Relaxed crystal structures

PdAs (P63/mmc), relaxed in PBEsol:
{"group": "P6_3/mmc", "cell": {"a": 3.764, "c": 5.563}, "sites": [["Pd", "2a", 0, 0, 0], ["As", "2c", "1/3", "2/3", 0.25]]}

Pd2As (Fm-3m), relaxed in PBEsol:
{"group": "Fm-3m", "cell": {"a": 5.828}, "sites": [["As", "4a", 0, 0, 0], ["Pd", "8c", 0.25, 0.25, 0.25]]}

Pd2As (C2/c), relaxed in PBEsol:
{"group": "C2/c", "cell": {"a": 7.553, "b": 4.437, "c": 5.728, "beta": 102.52}, "sites": [["Pd", "8f", 0.1489, 0.1321, 0.1489], ["As", "4e", 0, 0.6326, 0.25]]}

ZrPd (Cmcm), relaxed in PBEsol:
{"group": "Cmcm", "cell": {"a": 3.315, "b": 10.296, "c": 4.336}, "sites": [["Zr", "4c", 0, 0.142, 0.25], ["Pd", "4c", 0, 0.4121, 0.25]]}
